Relaxed surfaces of Cu2Au3 (I4/mmm)

Miller indices refer to the conventional cell with roughly a = 2.9 Å, c = 19.1 Å. A slab's termination, or an adsorbate's site, needn't be the most stable one. Unless it was free, the lattice is the bulk crystal's, which may come from another functional.

A (001) slab (3 Au and 2 Cu atoms), relaxed in RPBE:
5
Lattice="2.922 0 0 0 2.922 0 0 0 21.4397" pbc="T T F"
Au 0 0 7.123
Cu 1.461 1.461 8.882
Au 0 0 10.72
Cu 1.461 1.461 12.558
Au 0 0 14.317

A (001) slab with N added as an adsorbate (12 Au, 8 Cu and 1 N atoms), relaxed in RPBE with the first 12 atoms held:
21
Lattice="5.844 0 0 0 5.844 0 0 0 21.4397" pbc="T T F"
Au 0 0 5.873
Au 2.922 0 5.873
Au 0 2.922 5.873
Au 2.922 2.922 5.873
Cu 1.461 1.461 7.632
Cu 4.383 1.461 7.632
Cu 1.461 4.383 7.632
Cu 4.383 4.383 7.632
Au 0 0 9.47
Au 2.922 0 9.47
Au 0 2.922 9.47
Au 2.922 2.922 9.47
Cu 1.461 1.461 11.346
Cu 4.383 1.461 11.281
Cu 1.461 4.383 11.281
Cu 4.383 4.383 11.3
Au 2.99 2.99 13.127
Au 5.775 2.99 13.127
Au 2.99 5.775 13.127
Au 5.775 5.775 13.127
N 1.461 1.461 13.474

A (001) slab with O added as an adsorbate (12 Au, 8 Cu and 1 O atoms), relaxed in RPBE with the first 12 atoms held:
21
Lattice="5.844 0 0 0 5.844 0 0 0 21.4397" pbc="T T F"
Au 0 0 5.873
Au 2.922 0 5.873
Au 0 2.922 5.873
Au 2.922 2.922 5.873
Cu 1.461 1.461 7.632
Cu 4.383 1.461 7.632
Cu 1.461 4.383 7.632
Cu 4.383 4.383 7.632
Au 0 0 9.47
Au 2.922 0 9.47
Au 0 2.922 9.47
Au 2.922 2.922 9.47
Cu 1.366 1.461 11.311
Cu 4.478 1.461 11.311
Cu 1.403 4.383 11.301
Cu 4.441 4.383 11.301
Au 2.922 0.006 12.949
Au 2.922 2.916 12.949
Au 0 0.1 13.213
Au 0 2.822 13.213
O 0 4.383 14.521

A (001) slab with O added as an adsorbate (12 Au, 8 Cu and 1 O atoms), relaxed in RPBE with the first 12 atoms held:
21
Lattice="5.844 0 0 0 5.844 0 0 0 21.4397" pbc="T T F"
Au 0 0 5.873
Au 2.922 0 5.873
Au 0 2.922 5.873
Au 2.922 2.922 5.873
Cu 1.461 1.461 7.632
Cu 4.383 1.461 7.632
Cu 1.461 4.383 7.632
Cu 4.383 4.383 7.632
Au 0 0 9.47
Au 2.922 0 9.47
Au 0 2.922 9.47
Au 2.922 2.922 9.47
Cu 1.461 1.461 11.235
Cu 4.383 1.461 11.287
Cu 1.461 4.383 11.287
Cu 4.383 4.383 11.349
Au 2.948 2.948 13.068
Au 5.818 2.948 13.068
Au 2.948 5.818 13.068
Au 5.818 5.818 13.068
O 1.461 1.461 14.079

A (001) slab with CO added as an adsorbate (12 Au, 1 C, 8 Cu and 1 O atoms), relaxed in RPBE with the first 12 atoms held:
22
Lattice="5.844 0 0 0 5.844 0 0 0 21.4397" pbc="T T F"
Au 0 0 5.873
Au 2.922 0 5.873
Au 0 2.922 5.873
Au 2.922 2.922 5.873
Cu 1.461 1.461 7.632
Cu 4.383 1.461 7.632
Cu 1.461 4.383 7.632
Cu 4.383 4.383 7.632
Au 0 0 9.47
Au 2.922 0 9.47
Au 0 2.922 9.47
Au 2.922 2.922 9.47
Cu 1.388 1.387 11.316
Cu 4.457 1.387 11.316
Cu 1.388 4.456 11.316
Cu 4.456 4.456 11.316
Au 2.922 2.921 12.929
Au 2.923 0 13.018
Au 0 2.921 13.018
Au 0.001 5.842 13.356
C 0.013 5.818 15.405
O 0.037 5.771 16.552

A (001) slab with CO added as an adsorbate (12 Au, 1 C, 8 Cu and 1 O atoms), relaxed in RPBE with the first 12 atoms held:
22
Lattice="5.844 0 0 0 5.844 0 0 0 21.4397" pbc="T T F"
Au 0 0 5.873
Au 2.922 0 5.873
Au 0 2.922 5.873
Au 2.922 2.922 5.873
Cu 1.461 1.461 7.632
Cu 4.383 1.461 7.632
Cu 1.461 4.383 7.632
Cu 4.383 4.383 7.632
Au 0 0 9.47
Au 2.922 0 9.47
Au 0 2.922 9.47
Au 2.922 2.922 9.47
Cu 1.412 1.461 11.283
Cu 4.431 1.461 11.283
Cu 1.362 4.383 11.318
Cu 4.482 4.383 11.318
Au 2.922 2.93 12.961
Au 2.922 5.836 12.961
Au 0 2.984 13.25
Au 0 5.782 13.25
C 5.825 1.461 14.774
O 5.825 1.461 15.941
